Relaxed surfaces of SbN9 (P-1)

Miller indices refer to the conventional cell with roughly a = 6.7 Å, b = 6.9 Å, c = 7.0 Å, alpha = 83.7°, beta = 65.8°, gamma = 83.6°. A slab's termination, or an adsorbate's site, needn't be the most stable one. Unless it was free, the lattice is the bulk crystal's, which may come from another functional.

A (010) slab (36 N and 4 Sb atoms), relaxed in r2SCAN+rVV10:
40
Lattice="6.5376 0 0 -2.716 6.3561 0 0 0 27.4711" pbc="T T F"
N 4.192 1.921 7.118
N 3.193 5.041 7.595
N 4.468 2.175 8.187
N 2.496 5.45 8.392
N 1.508 2.739 8.687
N 1.088 1.779 9.127
N 4.758 2.478 9.34
N 1.74 5.866 9.257
N 0.643 0.748 9.594
Sb -0.751 4.882 9.984
Sb 5.303 0.867 10.691
N 3.941 5.008 11.091
N -0.192 3.288 11.357
N 3.419 3.961 11.428
N 0.129 6.234 11.408
N 2.916 2.997 11.75
N 2.128 0.292 12.304
N 0.16 3.597 12.481
N 1.477 0.707 13.136
N 0.507 3.856 13.531
N 4.768 1.384 13.94
N 3.797 4.533 14.336
N 5.115 1.643 14.99
N 3.146 4.948 15.167
N 2.359 2.242 15.721
N 1.855 1.279 16.043
N 5.466 1.952 16.114
N 2.429 5.362 16.063
N 1.333 0.232 16.38
Sb -0.029 4.372 16.781
Sb 6.026 0.357 17.488
N -1.906 4.491 17.878
N 0.516 2.761 18.131
N 0.818 5.73 18.214
N 4.187 3.46 18.345
N 3.766 2.501 18.784
N 0.062 6.145 19.079
N 0.806 3.065 19.285
N 2.081 0.198 19.876
N 1.082 3.319 20.353

A (111) slab (54 N and 6 Sb atoms), relaxed in r2SCAN+rVV10:
60
Lattice="7.4165 0 0 3.9437 8.2533 0 0 0 28.4169" pbc="T T F"
N 7.841 3.735 6.785
N 7.398 3.221 7.692
N 5.015 0.229 7.82
N 10.127 8.153 7.905
N 3.786 7.79 7.956
Sb 4.416 2.028 8.683
N 6.892 2.657 8.655
N 2.609 0.988 9.28
N 6.564 6.882 9.269
N 6.574 8.012 9.274
N 2.131 3.656 9.589
N 9.516 4.843 9.858
N 9.534 5.954 10.096
N 5.344 1.568 10.541
Sb 8.085 2.403 10.473
N 4.887 4.662 10.624
N 5.964 4.437 10.91
N 7.114 4.21 11.227
N 4.772 0.795 11.29
N 4.359 7.584 11.724
N 4.266 0.09 12.023
N 3.952 6.837 12.477
N 1.807 3.405 12.571
N 2.956 3.175 12.898
N 4.027 2.944 13.194
Sb 8.322 5.233 13.31
N 3.5 6.018 13.257
N 6.739 1.759 13.798
N 6.755 2.878 13.987
N 6.734 4.081 14.184
N 6.193 6.78 14.233
N 6.172 7.982 14.43
N 2.244 0.849 14.619
Sb 4.605 5.628 15.106
N 9.427 4.843 15.16
N 8.9 7.916 15.223
N 9.971 7.685 15.519
N 3.704 7.455 15.846
N 8.975 4.024 15.94
N 4.717 2.517 16.394
N 8.568 3.277 16.693
N 4.211 1.813 17.127
N 5.813 6.651 17.19
N 6.963 6.424 17.507
N 8.04 6.198 17.793
Sb 0.898 0.204 17.944
N 3.64 1.04 17.876
N 3.393 4.907 18.321
N 3.411 6.017 18.559
N 10.796 7.205 18.828
N 6.374 1.62 19.137
N 6.353 2.848 19.143
N 6.363 3.979 19.148
Sb 4.567 0.58 19.734
N 6.035 8.204 19.762
N 2.8 2.707 20.512
N 1.724 3.07 20.46
N 3.969 2.378 20.597
N 5.529 7.64 20.725
N 5.086 7.126 21.632

A (121) slab (72 N and 8 Sb atoms), relaxed in r2SCAN+rVV10:
80
Lattice="7.4165 0 0 0.5751 12.3326 0 0 0 29.7337" pbc="T T F"
N 0.824 4.856 7.279
N 0.247 5.099 8.225
N 7.012 5.351 9.231
N 2.158 8.983 9.342
N 5.021 2.826 9.363
Sb 4.419 4.817 9.449
N 6.188 2.539 9.552
N 2.179 7.868 9.551
N 7.262 2.208 9.725
N 2.236 6.669 9.768
N 5.032 8.053 10.005
N 4.38 11.238 10.186
N 2.609 4.082 10.367
N 6.063 7.92 10.465
N 2.63 2.937 10.819
Sb 0.718 5.866 11.022
N 7.162 7.808 10.968
N 2.617 1.887 11.235
N 3.968 10.825 11.156
N 5.322 5.161 11.345
N 3.507 10.361 12.195
N 4.731 4.753 12.329
N 5.606 1.464 12.378
Sb 0.964 9.646 12.521
N 5.597 0.347 12.586
N 1.837 7.68 12.562
N 6.199 11.483 12.816
N 2.999 7.596 12.916
N 4.081 7.489 13.238
N 0.446 3.569 13.34
N 4.203 4.401 13.271
N 0.919 0.543 13.375
N 1.997 0.441 13.715
N 6.765 8.92 13.733
N 6.778 7.738 14.03
Sb 4.617 10.708 14.036
N 3.153 0.347 14.081
N 7.438 3.19 14.322
N 6.748 6.636 14.305
N 2.021 10.004 14.381
N 6.962 2.75 15.353
N 2.235 6.118 15.429
N 1.545 9.564 15.412
N 5.255 0.074 15.653
Sb 4.366 2.045 15.698
N 2.205 5.016 15.704
N 2.218 3.834 16.001
N 6.987 12.313 16.019
N 1.12 9.184 16.394
N 0.648 12.211 16.359
N 4.903 5.264 16.495
N 4.781 8.353 16.462
N 5.984 5.157 16.818
N 2.785 1.271 16.917
N 2.812 0.074 17.147
Sb 0.602 3.107 17.213
N 7.146 5.074 17.172
N 4.253 8.001 17.405
N 3.377 11.29 17.356
N 5.476 2.393 17.539
N 3.661 7.593 18.389
N 6.366 10.866 18.498
N 5.015 1.929 18.578
Sb 0.849 6.888 18.711
N 1.821 4.946 18.766
N 6.354 9.816 18.915
N 2.92 4.834 19.269
N 6.374 8.672 19.367
N 4.604 1.515 19.548
N 3.952 4.701 19.729
N 6.747 6.084 19.965
N 1.721 10.546 20.009
N 6.804 4.886 20.183
N 2.795 10.214 20.182
Sb 4.565 7.937 20.285
N 6.825 3.77 20.392
N 3.962 9.928 20.37
N 1.971 7.403 20.503
N 1.32 7.655 21.509
N 0.743 7.898 22.454

A (212) slab (90 N and 10 Sb atoms), relaxed in r2SCAN+rVV10:
100
Lattice="7.4165 0 0 3.8396 14.0957 0 0 0 29.5024" pbc="T T F"
N 7.536 2.802 7.008
N 2.388 2.18 7.099
N 1.208 2.478 7.072
N 3.482 12.452 7.314
N 3.901 13.285 7.956
N 4.778 4.182 8.058
N 4.769 3.094 8.366
Sb 3.007 0.722 8.458
N 0.542 0.093 8.632
N 4.798 1.913 8.71
N 2.32 8.506 9.73
N 8.562 8.826 9.726
N 7.48 9.171 9.679
N 9.132 13.582 9.826
N 2.07 1.735 10.078
Sb 6.755 0.96 10.245
N 7.191 4.406 10.279
N 2.614 2.731 10.52
N 4.718 10.495 10.544
N 9.163 12.551 10.474
N 7.509 5.368 10.793
N 4.717 9.434 10.936
N 3.092 3.657 10.972
Sb 2.957 7.087 11.118
N 9.144 11.583 11.068
N 6.372 12.992 11.16
N 7.884 6.404 11.318
N 4.743 8.282 11.361
N 5.293 13.292 11.352
N 4.14 13.605 11.568
N 5.611 0.74 12.538
N 5.211 5.83 12.496
N 9.416 8.121 12.723
N 4.465 1.07 12.779
Sb 6.677 7.291 12.933
N 3.398 1.386 12.996
N 5.217 4.798 13.142
N 6.895 10.617 13.13
N 8.086 2.717 13.159
N 2.563 9.099 13.181
N 3.066 10.006 13.646
N 7.306 11.571 13.589
N 0.658 1.722 13.707
N 5.174 3.829 13.732
N 2.45 5.216 13.807
Sb 10.352 13.361 13.856
N 8.795 5.524 14.023
N 7.761 12.603 14.049
N 0.681 0.653 14.291
N 7.647 5.844 14.263
N 5.516 7.031 15.24
N 5.064 12.222 15.212
N 5.401 0.271 15.453
N 4.367 7.351 15.48
Sb 6.649 13.609 15.646
N 3.296 7.659 15.695
N 7.988 9.046 15.77
N 5.088 11.153 15.796
N 5.856 1.304 15.914
N 2.68 2.869 15.856
N 3.183 3.775 16.321
N 5.076 10.158 16.344
N 6.267 2.258 16.373
N 7.945 8.076 16.36
N 9.765 11.488 16.507
Sb 6.485 5.583 16.569
N 8.697 11.804 16.724
N 3.746 4.753 16.78
N 7.952 7.044 17.007
N 7.551 12.134 16.964
N 5.445 13.365 17.934
N 8.42 4.593 18.142
N 5.278 6.471 18.185
N 4.292 13.679 18.15
N 10.63 13.979 18.343
N 4.018 1.291 18.434
Sb 2.789 5.787 18.385
N 2.654 9.217 18.531
N 1.028 3.44 18.566
N 5.653 7.506 18.71
N 3.999 0.323 19.028
N 1.027 2.38 18.959
N 3.131 10.143 18.983
N 5.972 8.468 19.223
Sb 6.407 11.915 19.257
N 3.676 11.139 19.425
N 7.87 13.388 19.676
N 5.682 3.704 19.823
N 4.6 4.048 19.777
N 3.426 4.369 19.772
N 8.364 10.961 20.792
N 5.203 12.781 20.87
Sb 10.155 12.152 21.045
N 8.393 9.781 21.137
N 8.384 8.693 21.444
N 5.684 13.685 21.546
N 2.264 0.423 22.188
N 4.538 10.396 22.43
N 3.358 10.695 22.403
N 5.626 10.073 22.495

A (1-11) slab (54 N and 6 Sb atoms), relaxed in r2SCAN+rVV10 with the first 34 atoms held:
60
Lattice="7.4165 0 0 3.2645 9.4083 0 0 0 29.6988" pbc="T T F"
N 3.157 2.798 11.865
N 5.417 1.083 12.12
N 3.121 6.912 12.189
N 5.858 6.037 12.318
N 9.46 7.22 12.361
N 3.568 3.673 12.461
N 8.301 7.555 12.531
N 6.219 9.033 13.124
N 7.688 3.507 13.194
N 5.398 1.143 13.338
N 5.061 9.369 13.294
N 0.719 0.268 13.467
N 5.839 6.097 13.535
N 8.099 4.382 13.791
N 5.411 1.192 14.472
N 8.549 5.3 14.452
Sb 7.435 7.188 14.484
N 2.476 2.11 15.226
Sb 3.717 5.522 15.215
N 2.603 7.41 15.247
N 3.053 8.328 15.908
N 7.169 3.034 16.232
N 5.313 6.613 16.164
N 2.489 2.159 16.361
N 6.091 3.342 16.405
N 3.464 9.203 16.504
N 4.933 3.677 16.574
N 2.851 5.155 17.168
N 7.584 9.037 17.238
N 9.109 5.49 17.337
N 5.294 6.673 17.381
N 8.031 5.798 17.51
N 2.471 2.218 17.578
N 4.731 0.504 17.834
N 5.82 0.284 7.193
N 3.103 1.591 8.01
N 2.012 1.814 8.249
N 5.844 0.539 8.292
N 0.839 2.057 8.455
N 3.493 7.45 9.176
N 5.817 0.805 9.495
N 3.926 8.315 9.766
Sb 7.543 1.684 10.39
N 4.419 9.22 10.431
Sb 3.837 0.028 11.159
N 2.704 1.883 11.201
N 5.85 5.976 11.184
N 5.183 1.419 18.498
Sb 4.051 3.273 18.54
N 5.302 6.734 18.515
Sb 7.761 1.618 19.309
N 6.733 3.49 19.267
N 7.226 4.395 19.932
N 2.07 2.496 20.203
N 7.659 5.26 20.523
N 7.048 1.245 21.244
N 5.875 1.488 21.45
N 2.044 2.762 21.407
N 4.785 1.711 21.689
N 2.067 3.018 22.506

A (1-10) slab (54 N and 6 Sb atoms), relaxed in r2SCAN+rVV10:
60
Lattice="6.9121 0 0 3.5445 9.3719 0 0 0 28.4035" pbc="T T F"
N 1.808 3.015 7.033
N 1.141 2.781 7.92
N 7.314 2.526 8.857
Sb 4.769 3.104 8.936
N 5.613 5.034 8.937
N 6.323 8.518 8.865
N 9.611 8.95 8.923
N 2.864 0.192 9.293
N 2.983 1.321 9.755
N 6.395 5.305 9.823
N 10.238 9.254 9.818
N 3.061 3.981 9.94
N 3.196 5.112 10.381
N 7.142 5.591 10.636
N 0.435 0.199 10.801
Sb 1.281 2.178 10.806
N 5.604 2.657 10.83
N 3.299 6.164 10.789
N 8.02 8.474 11.498
N 4.845 2.339 11.73
N 7.325 8.128 12.324
N 4.168 2.042 12.588
N 5.246 4.856 13.228
N 6.563 7.762 13.2
Sb 4.028 8.291 13.235
N 1.364 0.881 13.281
N 1.959 4.314 13.259
N 2.054 5.372 13.665
N 5.873 5.14 14.132
N 9.099 6.498 14.107
N 2.011 1.171 14.271
N 9.241 9.185 14.296
N 5.829 0.939 14.739
N 5.924 1.997 15.144
N 6.519 5.431 15.123
N 2.637 1.455 15.176
Sb 7.4 7.392 15.169
N 4.865 7.921 15.203
N 3.715 4.269 15.816
N 4.103 7.555 16.079
N 3.038 3.972 16.673
N 3.408 7.209 16.906
N 4.584 0.148 17.614
N 2.28 3.654 17.574
Sb 6.602 4.133 17.597
N 7.449 6.112 17.603
N 0.742 0.72 17.767
N 4.687 1.2 18.023
N 4.822 2.331 18.464
N 1.488 1.007 18.581
N 4.9 4.99 18.649
N 8.102 6.429 18.585
N 5.019 6.119 19.111
N 2.27 1.278 19.467
Sb 3.114 3.208 19.468
N 7.482 3.786 19.547
N 8.729 6.733 19.481
N 5.105 7.165 19.538
N 6.743 3.531 20.483
N 6.075 3.296 21.371

A (102) slab (72 N and 8 Sb atoms), relaxed in r2SCAN+rVV10:
80
Lattice="6.8509 0 0 -0.5804 12.1398 0 0 0 29.1233" pbc="T T F"
N 0.104 11.755 7.35
N 3.432 8.22 7.707
N 2.25 8.452 7.864
N 1.134 8.662 7.957
N 6.051 11.459 7.963
N 5.41 1.845 8.426
N 5.078 11.094 8.616
N 5.624 2.941 8.906
N 5.863 3.979 9.307
N 2.942 5.042 9.258
Sb 4.724 8.581 9.332
Sb 4.391 0.422 9.576
N 3.361 5.95 9.791
N 3.293 9.868 10.212
N 3.805 6.909 10.408
N 0.588 6.216 10.789
N 0.569 11.972 10.751
N 0.095 0.221 10.918
N 2.484 9.38 10.982
N 5.825 0.643 11.145
N 3.755 2.368 11.16
N 2.596 2.726 11.286
N 1.513 3.056 11.384
N -0.238 5.86 11.477
N 1.726 8.971 11.721
N 5.335 8.463 11.876
N 5.721 5.452 12.211
N 5.68 9.45 12.499
Sb 5.202 2.889 12.755
N 2.928 11.502 12.787
Sb 4.315 6.908 12.951
N 6.011 10.384 13.05
N 3.889 0.286 13.32
N 3.696 4.204 13.491
N 4.291 1.274 13.91
N 1.032 0.792 14.009
N 1.146 6.577 14.158
N 2.919 3.768 14.323
N 0.081 6.938 14.328
N 5.793 7.316 14.536
N 3.701 9.019 14.587
N 0.305 0.427 14.8
N 2.562 9.397 14.795
N 1.497 9.758 14.965
N 2.191 3.403 15.114
N 5.783 2.922 15.214
N 5.798 12.131 15.632
N 6.186 3.91 15.804
N 3.484 5.951 16.073
Sb 5.179 9.428 16.172
N 6.566 4.834 16.337
Sb 4.872 1.306 16.369
N 3.814 6.885 16.624
N 3.773 10.884 16.912
N 4.159 7.872 17.247
N 0.917 7.364 17.402
N 2.881 10.475 17.646
N 1.711 1.14 17.739
N 0.628 1.469 17.837
N 6.32 1.828 17.964
N 4.249 3.552 17.978
N 0.159 6.956 18.141
N 3.129 3.974 18.205
N 2.055 10.12 18.334
N 2.074 4.363 18.372
N 5.689 9.427 18.715
N 6.201 6.467 18.911
N 6.133 10.385 19.332
Sb 5.683 3.773 19.548
N 4.212 0.217 19.816
Sb 4.77 7.755 19.792
N -0.299 11.293 19.865
N 4.451 1.254 20.217
N 4.417 5.241 20.507
N 4.664 2.35 20.697
N 3.443 4.876 21.16
N 1.509 7.674 21.166
N 0.394 7.884 21.259
N 6.062 8.115 21.416
N 2.539 4.581 21.773

A (110) slab (54 N and 6 Sb atoms), relaxed in r2SCAN+rVV10:
60
Lattice="6.9121 0 0 1.77 8.7775 0 0 0 30.3436" pbc="T T F"
N 6.783 3.141 7.434
N 3.734 2.412 7.706
N 2.907 1.636 7.825
N 2.035 0.798 7.922
N 6.62 2.398 8.271
N 6.422 1.602 9.187
N 6.899 7.412 9.485
Sb 1.24 0.475 9.841
N 6.265 8.24 9.928
N 3.776 0.332 10.4
N 2.067 2.31 10.548
N 1.299 3.184 10.904
Sb 4.681 2.178 11.018
N 7.514 4.015 11.24
N 6.342 1.022 11.79
N 2.378 6.57 11.824
N 6.076 6.471 12.382
N 5.416 5.557 12.532
N 4.736 4.557 12.667
N 2.279 6.008 12.806
N 6.223 0.48 12.876
N 3.794 1.958 12.976
N 3.129 0.958 13.185
N 2.487 0.045 13.4
N 2.143 5.402 13.854
N 7.917 8.756 13.891
N 0.935 2.559 14.153
N 7.154 3.329 14.616
Sb 3.843 4.239 14.593
N 6.395 4.143 15.108
N 4.679 6.131 15.236
N 3.92 6.945 15.728
Sb 7.231 6.035 15.751
N 3.227 7.714 16.19
N 3.157 1.518 16.453
N 2.019 4.872 16.49
N 6.817 1.451 16.944
N 6.175 0.539 17.159
N 7.28 8.316 17.367
N 3.081 1.016 17.468
N 1.883 4.266 17.538
N 6.339 5.717 17.676
N 5.658 4.717 17.812
N 4.998 3.802 17.962
N 1.784 3.704 18.52
N 2.962 0.474 18.553
N 3.56 6.259 19.104
Sb 6.393 8.095 19.325
N 2.863 7.089 19.439
N 2.095 7.963 19.796
N 5.528 1.164 19.943
N 4.809 2.034 20.416
Sb 1.152 1.021 20.502
N 4.175 2.862 20.858
N 4.652 8.672 21.156
N 4.454 7.875 22.073
N 0.357 0.698 22.422
N 8.167 8.637 22.518
N 7.341 7.862 22.638
N 4.291 7.133 22.91

A (2-11) slab (72 N and 8 Sb atoms), relaxed in r2SCAN+rVV10 with the first 40 atoms held:
80
Lattice="10.0197 0 0 2.162 10.0539 0 0 0 28.6609" pbc="T T F"
N 3.139 0.488 11.971
N 3.058 8.369 12.07
N 9.876 8.606 12.109
N 2.846 3.674 12.5
N 3.65 7.45 12.606
N 1.822 3.245 12.742
Sb 8.423 4.167 12.703
N 6.867 8.255 12.741
N 8.182 1.992 12.839
N 6.274 4.267 12.783
N 0.72 2.809 13.022
N 2.628 0.534 13.077
N 7.08 1.556 13.118
N 4.197 6.599 13.119
Sb 0.479 0.634 13.157
N 7.414 7.405 13.254
N 6.056 1.127 13.36
N 11.207 6.249 13.751
N 8.006 6.485 13.79
N 5.764 4.313 13.889
N 10.713 6.315 14.772
N 8.471 4.143 14.871
N 5.269 4.379 14.91
N 10.42 9.501 15.301
N 9.062 3.223 15.407
N 2.26 4.029 15.542
N 9.396 9.072 15.543
Sb 5.978 9.994 15.504
N 1.667 0.04 15.584
N 5.737 7.819 15.639
N 8.295 8.636 15.822
N 9.609 2.373 15.92
N 10.203 6.361 15.877
N 4.635 7.383 15.919
Sb 8.053 6.461 15.958
N 2.807 3.178 16.055
N 3.611 6.954 16.161
N 6.6 2.022 16.552
N 3.399 2.259 16.591
N 1.156 0.086 16.69
N 3.963 6.64 7.079
N 4.535 5.819 7.623
N 5.165 4.93 8.162
N 8.463 4.904 8.239
N 7.859 4.783 9.187
N 9.308 2.289 9.791
N 7.483 7.883 9.764
Sb 2.97 8.337 9.948
N 6.464 7.455 10.011
N 10.892 8.364 10
N 2.845 6.168 10.062
N 7.246 4.628 10.242
Sb 5.128 4.894 10.261
N 1.764 5.648 10.282
N 5.351 7.025 10.297
N 9.858 1.496 10.385
N 10.795 5.128 10.48
N 3.633 0.435 10.95
N 0.439 0.618 10.986
N 10.383 8.486 11.096
N 6.093 2.142 17.565
N 0.662 0.139 17.711
N 6.018 10.01 17.675
N 5.682 5.5 18.181
N 6.619 9.132 18.276
N 1.106 3.603 18.364
N 4.693 4.98 18.379
Sb 1.329 5.734 18.4
N 9.231 6 18.419
N 10.013 3.173 18.65
N 3.612 4.46 18.599
Sb 3.487 2.291 18.713
N 5.585 2.264 18.661
N 8.994 2.745 18.897
N 7.169 8.339 18.87
N 8.618 5.845 19.474
N 8.014 5.724 20.422
N 1.292 5.698 20.499
N 1.922 4.809 21.038
N 2.494 3.988 21.582

A (01-1) slab (54 N and 6 Sb atoms), relaxed in r2SCAN+rVV10:
60
Lattice="6.5376 0 0 3.0952 9.6904 0 0 0 28.5899" pbc="T T F"
N 8.867 7.826 7.026
N 8.232 7.76 7.965
N 5.862 4.63 8.584
N 2.396 3.834 8.684
Sb 5.132 6.6 8.827
N 7.52 7.666 8.952
N 4.295 1.219 9.058
N 2.839 4.781 9.117
N 6.083 3.989 9.59
N 3.282 5.813 9.613
N 4.509 0.649 10.014
N 3.707 8.419 9.98
N 4.2 9.434 10.443
N 6.326 3.358 10.508
N 5.916 6.626 10.796
N 1.58 0.686 10.859
Sb 8.428 7.672 10.915
N 4.731 0.058 11.065
N 3.103 3.213 11.611
N 5.187 6.234 11.692
N 2.438 2.925 12.484
N 4.529 5.896 12.551
N 2.869 8.933 13.085
Sb 5.774 1.371 13.223
N 5.991 8.465 13.212
N 1.711 2.591 13.406
N 7.87 5.777 13.558
N 6.489 9.391 13.634
N 3.913 0.696 14.104
N 3.234 8.37 14.101
N 4.457 3.219 14.486
N 1.693 5.235 14.489
N 4.976 4.215 14.955
N 3.595 7.829 15.032
N 6.658 1.324 15.184
Sb 2.596 2.545 15.367
N 5.474 5.141 15.378
N 2.058 4.673 15.505
N 6.936 7.71 16.039
N 5.932 0.99 16.106
N 6.278 7.372 16.898
N 5.266 0.703 16.979
N 3.638 3.857 17.525
N 6.789 3.23 17.731
Sb 3.037 5.934 17.675
N 5.549 6.98 17.794
N 2.043 0.558 18.082
N 7.265 4.172 18.147
N 3.86 3.267 18.576
N 7.758 5.187 18.61
N 8.183 7.793 18.977
N 5.382 9.617 19
N 4.074 2.697 19.532
N 8.625 8.825 19.473
N 3.945 5.94 19.638
Sb 6.332 7.006 19.763
N 5.973 0.082 19.906
N 5.602 8.976 20.006
N 3.233 5.846 20.625
N 2.597 5.78 21.564

A (011) slab (54 N and 6 Sb atoms), relaxed in r2SCAN+rVV10:
60
Lattice="6.5376 0 0 -1.9896 8.9281 0 0 0 31.4662" pbc="T T F"
N 5.021 6.462 7.016
N 1.987 7.584 7.398
N -1.403 7.388 7.662
N -1.306 8.415 8.323
N 1.616 7.461 8.46
N 1.242 7.313 9.621
N -0.035 4.443 9.872
N -0.715 5.321 10.104
Sb -0.634 8.209 10.29
N 5.077 6.247 10.38
N 3.488 8.14 11.396
Sb 2.594 6.186 11.492
N 4.756 0.182 11.562
N 4.104 1.101 11.697
N 0.773 2.056 12.095
N 0.773 7.082 12.197
N 4.979 3.968 12.428
N 1.19 3.02 12.528
N 1.614 4.069 12.977
N 0.3 6.675 13.241
N 4.526 3.589 13.396
N 3.2 6.175 13.605
N 3.557 7.229 14.1
N -0.163 6.315 14.212
N 4.049 3.175 14.435
N 2.72 0.312 14.642
N 3.912 8.197 14.581
N 2.059 1.197 14.904
Sb 2.195 4.103 15.081
N 1.341 2.133 15.213
N -0.268 4.013 16.254
Sb 5.416 2.043 16.386
N -0.986 4.949 16.562
N 4.891 5.834 16.824
N 1.71 6.878 16.886
N 3.563 2.971 17.031
N -0.753 8.759 17.254
N 2.065 7.845 17.366
N 2.422 8.899 17.861
N 3.085 2.557 18.07
N -1.216 8.4 18.225
N 5.997 2.076 18.489
N -0.116 3.126 18.938
N 2.632 2.178 19.038
N -1.689 7.992 19.269
N 0.301 4.09 19.372
N 3.508 5.045 19.769
N 2.855 5.964 19.905
Sb 3.027 8.888 19.975
N 2.134 6.934 20.071
N 0.545 8.827 21.087
Sb -0.282 6.865 21.177
N 1.788 0.825 21.362
N 1.109 1.703 21.595
N 4.38 7.761 21.845
N 4.006 7.613 23.006
N 0.39 6.659 23.144
N 0.487 7.686 23.804
N 3.635 7.49 24.068
N 0.601 8.612 24.451

A (10-1) slab (54 N and 6 Sb atoms), relaxed in r2SCAN+rVV10:
60
Lattice="6.8509 0 0 1.4991 11.1257 0 0 0 28.1439" pbc="T T F"
N 5.564 5.545 7.169
N 5.205 5.551 8.241
N 1.48 5.703 8.687
N 1.977 4.69 8.845
N 2.484 3.594 8.973
N 5.504 8.462 9.311
N 4.818 5.511 9.407
N 6.637 8.502 9.745
N 7.706 8.591 10.131
Sb 3.98 3.381 10.43
Sb 4.062 7.33 10.366
N 4.733 0.087 10.808
N 7.138 2.189 10.78
N 1.356 2.205 11.158
N 3.302 5.092 11.484
N 2.506 2.204 11.57
N 6.982 5.272 11.747
N 6.25 6.135 11.811
N 5.463 7.059 11.928
N 5.934 11.118 11.897
N 3.578 8.9 12.451
N 2.783 9.823 12.484
N 2.046 10.689 12.503
N 2.891 4.948 12.621
N 4.707 2.74 13.049
N 5.615 10.991 13.07
N 5.826 2.683 13.519
N 2.498 4.844 13.677
Sb 3.154 1.548 14.017
N 6.877 2.66 13.955
Sb 4.971 8.702 14.127
N 1.248 7.59 14.189
N 5.626 5.407 14.466
N 2.298 7.568 14.625
N 3.417 7.51 15.095
N 4.009 10.385 15.073
N 5.233 5.302 15.523
N 7.577 10.688 15.641
N 5.342 0.428 15.659
N 4.546 1.351 15.693
N 2.662 3.191 16.216
N 3.69 10.259 16.247
N 1.875 4.115 16.333
N 1.142 4.978 16.397
N 5.619 8.047 16.574
N 4.822 5.158 16.659
N 6.769 8.046 16.985
N 3.392 10.164 17.336
N 7.837 8.062 17.364
Sb 4.144 6.87 17.714
Sb 4.062 2.921 17.778
N 0.419 1.66 18.013
N 1.487 1.748 18.399
N 3.306 4.74 18.737
N 2.621 1.789 18.833
N 5.64 6.657 19.171
N 6.148 5.561 19.299
N 6.644 4.547 19.457
N 2.919 4.699 19.902
N 2.561 4.706 20.975
